Relaxed structures: amorphous Al0.6Si0.4N1.13 on 4H-SiC

The learned potential PET-MAD made the insulator by melting and quenching. DFT then relaxed each cell, the stacks only partly.

A periodic stack with two interfaces, and hydrogen caps where the channel is cut (Al36C120H24N76Si144), relaxed in r2SCAN:
400
Lattice="9.2284 5.328 0 -9.2284 5.328 0 0 0 44.8985" pbc="T T T"
Si 1.569 2.69 0.036
Si -0.01 5.359 0.042
Si 3.076 5.355 0.033
Si -1.568 8.021 0.007
Si 0.066 10.596 -0.004
C -3.09 1.794 0.591
C 0.009 1.769 0.598
C 3.096 1.809 0.615
C -1.547 4.441 0.59
C -4.617 4.451 0.605
C 4.617 4.455 0.611
C 7.703 4.461 0.64
C -3.081 7.104 0.64
C 0.001 7.134 0.608
C 3.091 7.122 0.648
C -7.647 4.433 0.665
C 1.532 4.462 0.658
Si 0 1.772 2.505
Si 3.084 1.782 2.505
Si -7.681 4.435 2.523
Si -4.616 4.44 2.501
Si -1.541 4.439 2.505
Si 1.538 4.443 2.533
Si 4.615 4.438 2.502
Si 7.693 4.442 2.513
Si -3.08 7.101 2.507
Si -0.001 7.112 2.51
Si 3.082 7.111 2.523
Si 6.148 7.105 2.505
C -1.538 0.888 3.142
C 1.538 0.888 3.142
C -6.152 3.552 3.142
C -3.076 3.552 3.142
C 0 3.552 3.142
C 3.076 3.552 3.142
C 6.152 3.552 3.142
C -4.614 6.216 3.142
C -1.538 6.216 3.142
C 1.538 6.216 3.142
C 4.614 6.216 3.142
C 0 8.88 3.142
Si -1.538 0.888 5.036
Si 1.538 0.888 5.036
Si -6.152 3.552 5.036
Si -3.076 3.552 5.036
Si 0 3.552 5.036
Si 3.076 3.552 5.036
Si 6.152 3.552 5.036
Si -4.614 6.216 5.036
Si -1.538 6.216 5.036
Si 1.538 6.216 5.036
Si 4.614 6.216 5.036
Si 0 8.88 5.036
C -3.076 1.776 5.666
C 0 1.776 5.666
C 3.076 1.776 5.666
C -7.69 4.44 5.666
C -4.614 4.44 5.666
C -1.538 4.44 5.666
C 1.538 4.44 5.666
C 4.614 4.44 5.666
C 7.69 4.44 5.666
C -3.076 7.104 5.666
C 0 7.104 5.666
C 3.076 7.104 5.666
Si -3.076 1.776 7.554
Si 0 1.776 7.554
Si 3.076 1.776 7.554
Si -7.69 4.44 7.554
Si -4.614 4.44 7.554
Si -1.538 4.44 7.554
Si 1.538 4.44 7.554
Si 4.614 4.44 7.554
Si 7.69 4.44 7.554
Si -3.076 7.104 7.554
Si 0 7.104 7.554
Si 3.076 7.104 7.554
C 0 0 8.178
C -4.614 2.664 8.178
C -1.538 2.664 8.178
C 1.538 2.664 8.178
C 4.614 2.664 8.178
C -6.152 5.328 8.178
C -3.076 5.328 8.178
C 0 5.328 8.178
C 3.076 5.328 8.178
C 6.152 5.328 8.178
C -1.538 7.992 8.178
C 1.538 7.992 8.178
Si 0 0 10.071
Si -4.614 2.664 10.071
Si -1.538 2.664 10.071
Si 1.538 2.664 10.071
Si 4.614 2.664 10.071
Si -6.152 5.328 10.071
Si -3.076 5.328 10.071
Si 0 5.328 10.071
Si 3.076 5.328 10.071
Si 6.152 5.328 10.071
Si -1.538 7.992 10.071
Si 1.538 7.992 10.071
C -3.076 1.776 10.702
C 0 1.776 10.702
C 3.076 1.776 10.702
C -7.69 4.44 10.702
C -4.614 4.44 10.702
C -1.538 4.44 10.702
C 1.538 4.44 10.702
C 4.614 4.44 10.702
C 7.69 4.44 10.702
C -3.076 7.104 10.702
C 0 7.104 10.702
C 3.076 7.104 10.702
H -3.076 1.776 11.772
H 0 1.776 11.772
H 3.076 1.776 11.772
H -7.69 4.44 11.772
H -4.614 4.44 11.772
H -1.538 4.44 11.772
H 1.538 4.44 11.772
H 4.614 4.44 11.772
H 7.69 4.44 11.772
H -3.076 7.104 11.772
H 0 7.104 11.772
H 3.076 7.104 11.772
H -3.076 1.776 15.632
H 0 1.776 15.632
H 3.076 1.776 15.632
H -7.69 4.44 15.632
H -4.614 4.44 15.632
H -1.538 4.44 15.632
H 1.538 4.44 15.632
H 4.614 4.44 15.632
H 7.69 4.44 15.632
H -3.076 7.104 15.632
H 0 7.104 15.632
H 3.076 7.104 15.632
C -3.076 1.776 16.702
C 0 1.776 16.702
C 3.076 1.776 16.702
C -7.69 4.44 16.702
C -4.614 4.44 16.702
C -1.538 4.44 16.702
C 1.538 4.44 16.702
C 4.614 4.44 16.702
C 7.69 4.44 16.702
C -3.076 7.104 16.702
C 0 7.104 16.702
C 3.076 7.104 16.702
Si 0 0 17.333
Si -4.614 2.664 17.333
Si -1.538 2.664 17.333
Si 1.538 2.664 17.333
Si 4.614 2.664 17.333
Si -6.152 5.328 17.333
Si -3.076 5.328 17.333
Si 0 5.328 17.333
Si 3.076 5.328 17.333
Si 6.152 5.328 17.333
Si -1.538 7.992 17.333
Si 1.538 7.992 17.333
C 0 0 19.227
C -4.614 2.664 19.227
C -1.538 2.664 19.227
C 1.538 2.664 19.227
C 4.614 2.664 19.227
C -6.152 5.328 19.227
C -3.076 5.328 19.227
C 0 5.328 19.227
C 3.076 5.328 19.227
C 6.152 5.328 19.227
C -1.538 7.992 19.227
C 1.538 7.992 19.227
Si -3.076 1.776 19.85
Si 0 1.776 19.85
Si 3.076 1.776 19.85
Si -7.69 4.44 19.85
Si -4.614 4.44 19.85
Si -1.538 4.44 19.85
Si 1.538 4.44 19.85
Si 4.614 4.44 19.85
Si 7.69 4.44 19.85
Si -3.076 7.104 19.85
Si 0 7.104 19.85
Si 3.076 7.104 19.85
C -3.076 1.776 21.738
C 0 1.776 21.738
C 3.076 1.776 21.738
C -7.69 4.44 21.738
C -4.614 4.44 21.738
C -1.538 4.44 21.738
C 1.538 4.44 21.738
C 4.614 4.44 21.738
C 7.69 4.44 21.738
C -3.076 7.104 21.738
C 0 7.104 21.738
C 3.076 7.104 21.738
Si -1.538 0.888 22.369
Si 1.538 0.888 22.369
Si -6.152 3.552 22.369
Si -3.076 3.552 22.369
Si 0 3.552 22.369
Si 3.076 3.552 22.369
Si 6.152 3.552 22.369
Si -4.614 6.216 22.369
Si -1.538 6.216 22.369
Si 1.538 6.216 22.369
Si 4.614 6.216 22.369
Si 0 8.88 22.369
C -1.538 0.888 24.262
C 1.538 0.888 24.262
C -6.152 3.552 24.262
C -3.076 3.552 24.262
C 0 3.552 24.262
C 3.076 3.552 24.262
C 6.152 3.552 24.262
C -4.614 6.216 24.262
C -1.538 6.216 24.262
C 1.538 6.216 24.262
C 4.614 6.216 24.262
C 0 8.88 24.262
Si -3.075 1.782 24.897
Si 0.002 1.767 24.886
Si -4.612 4.43 24.879
Si -1.539 4.435 24.905
Si 1.539 4.436 24.887
Si 4.624 4.435 24.918
Si 7.685 4.445 24.884
Si -6.153 7.1 24.908
Si -3.086 7.103 24.889
Si -0.006 7.103 24.862
Si 3.085 7.093 24.93
Si 1.536 9.757 24.862
C -4.613 4.407 26.74
C -0.031 7.105 26.722
C 1.532 9.713 26.728
C 0.011 1.731 26.79
C -3.059 1.795 26.783
C -1.533 4.427 26.823
C 1.535 4.425 26.754
C 4.654 4.418 26.82
C 7.68 4.452 26.769
C -6.169 7.072 26.823
C -3.101 7.091 26.768
C 3.097 7.057 26.892
Si -1.577 8.001 27.339
Si -1.495 2.638 27.429
Si 1.518 2.658 27.403
Si -6.162 5.247 27.365
Si -3.108 5.319 27.404
Si 0.01 5.359 27.372
Si 1.502 7.932 27.373
Si 0.025 10.584 27.36
Si -4.567 2.665 27.482
Si 3.108 5.216 27.477
Si 6.168 5.385 27.472
Si -4.63 7.966 27.488
N -6.2 4.838 29.053
N -3.34 5.414 29.1
N 0.104 5.512 29.103
N 1.338 7.868 29.139
N -1.694 8.07 29.063
N -1.308 2.56 29.225
N 4.486 2.597 29.239
N 1.431 2.723 29.182
N -4.252 2.829 29.245
N 3.037 4.949 29.186
N 6.394 5.658 29.172
N 0.166 10.412 29.167
Si -4.617 4.501 29.744
Si 1.608 9.461 29.743
Al 7.593 4.442 29.822
Al 1.858 6.148 29.816
Al 0.252 1.453 29.905
Si -2.877 1.927 29.911
Si 3.025 3.305 29.863
Al -0.17 3.92 29.895
Al -3.16 7.084 29.856
Al -0.469 7.029 30.051
N -1.878 6.742 31.262
N -4.866 4.891 31.395
N 1.604 9.398 31.432
N 2.735 2.98 31.539
N -2.656 2.073 31.623
N 1.508 6.313 31.553
N 0.387 1.31 31.745
N -0.299 4.088 31.694
N -1.605 9.702 31.657
N 4.646 5.392 32.107
Si -6.189 4.222 32.316
Al 0.12 10.164 32.3
Al -1.639 5.307 32.371
Al 6.384 5.627 32.399
Si 1.832 1.912 32.54
Al 3.224 6.453 32.517
Al -2.214 8.078 32.527
Al 3.962 3.839 32.651
Si 0.906 5.119 32.669
Si -4.471 6.053 32.773
N -4.069 7.703 32.815
Al -0.631 2.619 32.883
Al -3.558 3.129 32.898
N 3.737 8.205 33.236
N -3.237 4.972 33.349
N -6.296 5.753 33.303
N 2.429 5.1 33.599
N -0.404 5.438 33.694
N 1.065 2.684 33.855
N -1.081 8.012 33.946
N 0.421 10.258 34.112
N -2.121 2.74 34.203
N 6.941 5.269 34.24
Si -7.347 5.35 34.836
Si -0.995 9.491 34.77
Si -0.64 6.607 34.859
Al -2.62 4.591 35.139
Si -2.291 1.338 35.161
Si 2.476 5.621 35.228
Al 3.821 8.198 35.39
Si 1.388 2.854 35.58
N 3.885 6.375 35.805
N 0.946 6.539 35.768
N 2.068 1.328 35.917
N -6.851 4.045 35.914
N -1.926 6.149 35.897
N -3.966 3.753 36.054
N 2.455 4.208 36.262
N -0.02 3.463 36.373
N -0.867 8.995 36.437
Al 0.954 8.3 36.656
N -1.995 1.171 36.782
Al 0.775 4.985 36.969
Al 4.228 4.91 37.077
Al -2.263 7.574 37.053
Al -6.484 5.57 37.208
Al -1.212 2.687 37.441
N 5.754 3.712 37.625
Al 7.425 4.843 37.638
Si -4.168 3.927 37.735
N -4.832 5.499 38.093
N -2.542 3.784 38.414
N 1.13 7.935 38.397
N 4.06 8.187 38.632
N -1.669 6.979 38.748
N 0.763 5.3 38.792
N -7.355 5.489 38.805
N 4.06 5.278 38.989
Si 0.066 6.887 39.149
N -0.482 2.28 39.19
N 8.281 4.886 39.305
Al 4.898 3.528 39.437
Al 2.38 8.819 39.364
Si 0.356 0.665 39.522
Al -2.557 5.444 39.496
Si -5.558 5.868 39.682
Si 4.437 6.915 39.69
Si -2.091 2.861 39.834
Al 2.392 5.427 39.826
Al 0.189 3.934 39.895
N 3.58 2.263 39.998
Al -1.42 8.585 40.068
N 5.964 7.187 40.537
N -1.459 4.263 40.689
N -4.046 5.528 40.666
N -0.126 7.414 40.748
N 3.067 6.875 40.791
N -6.385 4.417 40.929
N -3.068 8.596 40.899
N 1.646 4.193 41.006
N 1.002 1.153 41.124
Al 2.366 2.485 41.322
Al -3.67 6.806 41.968
Al -4.825 4.456 42.145
Si -7.465 5.104 42.183
Al 6.08 6.987 42.395
Al -1.587 4.449 42.507
Si 2.986 7.1 42.485
Al -0.056 7.341 42.502
Al 0.032 1.691 42.642
Si 6.232 3.727 42.563
Si 1.49 4.555 42.673
N 4.494 7.92 43.047
N -1.574 2.604 43.081
N -3.139 5.265 43.101
N 6.193 5.327 43.146
N -0.011 5.37 43.136
N 1.616 7.956 43.138
N -4.369 8.098 43.124
N 1.487 2.883 43.184
N -8.9 5.314 43.209
N -6.093 5.42 43.175
N 2.83 5.486 43.209
N -1.611 8.105 43.184
Si 4.642 2.683 44.829
Si -3.103 5.352 44.85
Si -1.544 2.647 44.888
Si -4.639 2.686 44.87
Si 6.166 5.335 44.885
Si -6.146 5.371 44.88
Si 1.571 8.015 44.888

A periodic stack with two interfaces, and hydrogen caps where the channel is cut (Al36C120H24N76Si144), relaxed in r2SCAN:
400
Lattice="9.2284 5.328 0 -9.2284 5.328 0 0 0 45.1308" pbc="T T T"
Si -0.009 0.006 0.032
Si -1.547 2.662 0.027
Si 4.596 2.678 0.019
Si 6.177 5.275 0.001
Si 0.028 5.372 0.026
Si 1.554 8.047 0.039
Si 4.633 7.963 0.034
C -3.067 7.093 0.536
C 3.06 1.77 0.58
C -4.613 4.427 0.636
C -1.522 4.45 0.613
C 1.566 4.427 0.604
C -7.673 4.489 0.628
C 3.075 7.104 0.621
C -1.517 9.749 0.649
C -0.021 1.764 0.651
C 4.613 4.463 0.652
C 0.013 7.128 0.687
C 6.169 7.071 0.652
Si -0.005 1.772 2.525
Si 3.075 1.776 2.495
Si -4.617 4.437 2.503
Si -1.538 4.441 2.501
Si 1.547 4.436 2.501
Si 4.61 4.442 2.532
Si -7.685 4.452 2.51
Si -3.075 7.1 2.488
Si -0.001 7.11 2.533
Si 3.075 7.101 2.514
Si 6.159 7.094 2.521
Si -1.53 9.765 2.524
C -1.538 0.888 3.142
C 1.538 0.888 3.142
C -6.152 3.552 3.142
C -3.076 3.552 3.142
C 0 3.552 3.142
C 3.076 3.552 3.142
C 6.152 3.552 3.142
C -4.614 6.216 3.142
C -1.538 6.216 3.142
C 1.538 6.216 3.142
C 4.614 6.216 3.142
C 0 8.88 3.142
Si -1.538 0.888 5.036
Si 1.538 0.888 5.036
Si -6.152 3.552 5.036
Si -3.076 3.552 5.036
Si 0 3.552 5.036
Si 3.076 3.552 5.036
Si 6.152 3.552 5.036
Si -4.614 6.216 5.036
Si -1.538 6.216 5.036
Si 1.538 6.216 5.036
Si 4.614 6.216 5.036
Si 0 8.88 5.036
C -3.076 1.776 5.666
C 0 1.776 5.666
C 3.076 1.776 5.666
C -7.69 4.44 5.666
C -4.614 4.44 5.666
C -1.538 4.44 5.666
C 1.538 4.44 5.666
C 4.614 4.44 5.666
C 7.69 4.44 5.666
C -3.076 7.104 5.666
C 0 7.104 5.666
C 3.076 7.104 5.666
Si -3.076 1.776 7.554
Si 0 1.776 7.554
Si 3.076 1.776 7.554
Si -7.69 4.44 7.554
Si -4.614 4.44 7.554
Si -1.538 4.44 7.554
Si 1.538 4.44 7.554
Si 4.614 4.44 7.554
Si 7.69 4.44 7.554
Si -3.076 7.104 7.554
Si 0 7.104 7.554
Si 3.076 7.104 7.554
C 0 0 8.178
C -4.614 2.664 8.178
C -1.538 2.664 8.178
C 1.538 2.664 8.178
C 4.614 2.664 8.178
C -6.152 5.328 8.178
C -3.076 5.328 8.178
C 0 5.328 8.178
C 3.076 5.328 8.178
C 6.152 5.328 8.178
C -1.538 7.992 8.178
C 1.538 7.992 8.178
Si 0 0 10.071
Si -4.614 2.664 10.071
Si -1.538 2.664 10.071
Si 1.538 2.664 10.071
Si 4.614 2.664 10.071
Si -6.152 5.328 10.071
Si -3.076 5.328 10.071
Si 0 5.328 10.071
Si 3.076 5.328 10.071
Si 6.152 5.328 10.071
Si -1.538 7.992 10.071
Si 1.538 7.992 10.071
C -3.076 1.776 10.702
C 0 1.776 10.702
C 3.076 1.776 10.702
C -7.69 4.44 10.702
C -4.614 4.44 10.702
C -1.538 4.44 10.702
C 1.538 4.44 10.702
C 4.614 4.44 10.702
C 7.69 4.44 10.702
C -3.076 7.104 10.702
C 0 7.104 10.702
C 3.076 7.104 10.702
H -3.076 1.776 11.772
H 0 1.776 11.772
H 3.076 1.776 11.772
H -7.69 4.44 11.772
H -4.614 4.44 11.772
H -1.538 4.44 11.772
H 1.538 4.44 11.772
H 4.614 4.44 11.772
H 7.69 4.44 11.772
H -3.076 7.104 11.772
H 0 7.104 11.772
H 3.076 7.104 11.772
H -3.076 1.776 15.632
H 0 1.776 15.632
H 3.076 1.776 15.632
H -7.69 4.44 15.632
H -4.614 4.44 15.632
H -1.538 4.44 15.632
H 1.538 4.44 15.632
H 4.614 4.44 15.632
H 7.69 4.44 15.632
H -3.076 7.104 15.632
H 0 7.104 15.632
H 3.076 7.104 15.632
C -3.076 1.776 16.702
C 0 1.776 16.702
C 3.076 1.776 16.702
C -7.69 4.44 16.702
C -4.614 4.44 16.702
C -1.538 4.44 16.702
C 1.538 4.44 16.702
C 4.614 4.44 16.702
C 7.69 4.44 16.702
C -3.076 7.104 16.702
C 0 7.104 16.702
C 3.076 7.104 16.702
Si 0 0 17.333
Si -4.614 2.664 17.333
Si -1.538 2.664 17.333
Si 1.538 2.664 17.333
Si 4.614 2.664 17.333
Si -6.152 5.328 17.333
Si -3.076 5.328 17.333
Si 0 5.328 17.333
Si 3.076 5.328 17.333
Si 6.152 5.328 17.333
Si -1.538 7.992 17.333
Si 1.538 7.992 17.333
C 0 0 19.227
C -4.614 2.664 19.227
C -1.538 2.664 19.227
C 1.538 2.664 19.227
C 4.614 2.664 19.227
C -6.152 5.328 19.227
C -3.076 5.328 19.227
C 0 5.328 19.227
C 3.076 5.328 19.227
C 6.152 5.328 19.227
C -1.538 7.992 19.227
C 1.538 7.992 19.227
Si -3.076 1.776 19.85
Si 0 1.776 19.85
Si 3.076 1.776 19.85
Si -7.69 4.44 19.85
Si -4.614 4.44 19.85
Si -1.538 4.44 19.85
Si 1.538 4.44 19.85
Si 4.614 4.44 19.85
Si 7.69 4.44 19.85
Si -3.076 7.104 19.85
Si 0 7.104 19.85
Si 3.076 7.104 19.85
C -3.076 1.776 21.738
C 0 1.776 21.738
C 3.076 1.776 21.738
C -7.69 4.44 21.738
C -4.614 4.44 21.738
C -1.538 4.44 21.738
C 1.538 4.44 21.738
C 4.614 4.44 21.738
C 7.69 4.44 21.738
C -3.076 7.104 21.738
C 0 7.104 21.738
C 3.076 7.104 21.738
Si -1.538 0.888 22.369
Si 1.538 0.888 22.369
Si -6.152 3.552 22.369
Si -3.076 3.552 22.369
Si 0 3.552 22.369
Si 3.076 3.552 22.369
Si 6.152 3.552 22.369
Si -4.614 6.216 22.369
Si -1.538 6.216 22.369
Si 1.538 6.216 22.369
Si 4.614 6.216 22.369
Si 0 8.88 22.369
C -1.538 0.888 24.262
C 1.538 0.888 24.262
C -6.152 3.552 24.262
C -3.076 3.552 24.262
C 0 3.552 24.262
C 3.076 3.552 24.262
C 6.152 3.552 24.262
C -4.614 6.216 24.262
C -1.538 6.216 24.262
C 1.538 6.216 24.262
C 4.614 6.216 24.262
C 0 8.88 24.262
Si -4.614 4.429 24.845
Si -3.075 7.11 24.843
Si -0.009 1.769 24.905
Si 3.074 1.783 24.863
Si -1.533 4.43 24.881
Si 7.693 4.443 24.921
Si 1.525 4.452 24.886
Si 4.622 4.45 24.911
Si 0.003 7.101 24.904
Si 3.076 7.102 24.882
Si 1.53 9.764 24.879
Si 6.151 7.083 24.953
C 3.077 1.785 26.723
C 1.486 4.464 26.741
C -3.082 7.113 26.732
C 3.071 7.108 26.731
C -0.015 1.764 26.783
C -4.608 4.417 26.764
C -1.555 4.415 26.843
C 4.628 4.455 26.805
C -0.018 7.096 26.791
C -1.529 9.762 26.816
C 1.543 9.751 26.751
C 6.145 7.074 26.913
Si -3.091 5.341 27.102
Si 1.523 2.693 27.334
Si -6.155 5.332 27.278
Si 4.607 2.683 27.363
Si -9.191 5.309 27.435
Si 3.044 5.332 27.369
Si -1.541 7.98 27.43
Si 1.53 7.976 27.414
Si -1.53 2.626 27.53
Si -0.052 5.347 27.502
Si 4.573 7.959 27.457
Si 6.177 5.268 27.598
N 1.656 2.809 29.011
N -6.1 5.355 29
N 2.889 5.466 29.042
N -1.661 7.834 29.132
N 1.504 7.936 29.145
N -4.532 7.977 29.071
N -9.085 5.38 29.195
N 4.249 8.055 29.16
N -1.427 2.54 29.279
N -0.197 5.351 29.279
N 6.438 5.048 29.389
Al 3.14 1.905 29.675
Al 1.494 4.547 29.808
Si 2.943 7.007 29.754
Si 7.768 6.107 29.945
Al -0.093 7.24 29.915
Si -3.078 8.417 29.878
Si -5.087 4.212 30.017
Si -7.544 5.028 30.008
Al -1.64 4.289 30.373
N -3.567 4.883 30.412
Al 0.501 2.237 30.456
N 2.004 1.19 30.985
N -6.456 4.186 31.189
N 0.871 3.816 31.337
N -0.842 1.266 31.4
N 2.861 6.768 31.378
N -3.404 7.67 31.474
N 0.067 7.601 31.716
Si -3.511 5.914 31.859
Al 1.895 8.139 32.199
N -1.933 5.133 32.405
Si -6.825 5.674 32.449
Al 5.201 3.639 32.659
Si 1.711 3.668 32.826
N 3.413 4.163 32.857
N -5.026 5.798 32.907
Al 3.424 6.045 32.914
Al -0.348 6.186 32.871
Al -0.074 1.083 33.019
Al -0.676 8.89 32.967
N 0.921 10.078 32.974
N 6.846 4.501 33.066
N 1.532 2.001 33.496
N 0.554 4.68 33.732
Al -1.284 3.906 33.856
N 2.461 7.454 33.897
Si 6.627 5.903 34.042
N 4.952 6.376 34.038
N -1.448 1.954 34.078
N -0.582 7.483 34.264
Si -4.873 5.663 34.647
Al 3.972 7.792 34.891
Al 1.1 7.655 35.11
Si 1.685 1.859 35.282
N -4.595 4.069 35.262
N -3.532 6.442 35.42
N -6.042 6.521 35.503
Al -1.781 6.864 35.49
Al 0.595 4.784 35.587
N -1.324 4.802 35.675
Al 4.857 5.464 35.678
N 6.76 5.434 35.78
N 0.455 0.905 36.04
Al -1.276 1.546 35.976
N 1.453 3.295 36.183
Al -3.147 4.613 36.21
N 4.389 3.908 36.288
N 1.269 8.877 36.44
N 1.128 6.285 36.484
Al -4.775 7.43 36.489
N 3.922 6.895 36.696
N -2.306 2.608 37.056
N -1.755 7.876 37.072
Si -8.226 5.062 37.196
Al 7.216 4.419 37.35
Si 2.462 6.264 37.577
Al 0.268 7.758 37.632
Al -1.346 3.989 37.678
Al 3.097 8.774 37.702
Al 5.53 7.075 37.847
Al 1.689 3.359 38.021
Si 4.342 4.163 37.993
N -6.693 5.126 38.004
N -2.792 5.19 38.025
N -0.39 10.151 38.286
N 2.814 4.837 38.383
Si -2.117 6.748 38.374
N -4.802 7.821 38.383
N 5.753 5.148 38.499
N 1.974 7.575 38.725
N 0.009 3.926 38.813
N -4.547 3.09 38.883
N -0.521 6.72 38.934
N 1.751 2.066 39.338
Al -3.755 4.743 39.575
Al -6.7 5.801 39.672
Al 0.405 5.498 39.916
N -2.754 7.142 39.911
Al 8.996 5.326 40.108
Si -4.413 7.499 40.051
Si 0.564 2.909 40.19
Al 5.847 4.84 40.421
Al -1.182 7.824 40.45
Si 1.761 8.095 40.411
N -5.014 5.912 40.486
Si 4.699 7.819 40.483
N -7.795 4.5 40.705
N -0.316 1.686 41.023
N -1.575 9.63 41
N 4.703 3.495 41.092
N 1.038 4.286 41.06
N -3.522 3.744 41.185
N 5.157 6.333 41.177
N 0.427 7.204 41.17
N 3.158 7.74 41.283
Al -4.661 5.27 42.246
Si 3.965 6.698 42.439
Al -7.617 4.528 42.642
Si -0.193 1.845 42.719
Si -1.536 9.676 42.749
Si -3.023 3.396 42.804
Al 4.639 3.953 42.829
Al 1.449 4.421 42.758
Si 0.241 7.187 42.891
N -0.134 0.086 43.32
N -6.137 5.326 43.315
N 3.241 5.271 43.279
N -1.233 8.067 43.348
N -1.603 2.602 43.398
N 1.188 2.682 43.402
N 6.198 4.829 43.445
N -3.181 5.027 43.376
N 0.247 5.61 43.489
N 4.808 7.801 43.466
N 1.48 8.187 43.477
Si -6.115 5.325 45.034
Si 1.487 2.637 45.093
Si -3.083 5.283 45.066
Si 3.098 5.346 45.12
Si -1.496 7.982 45.107
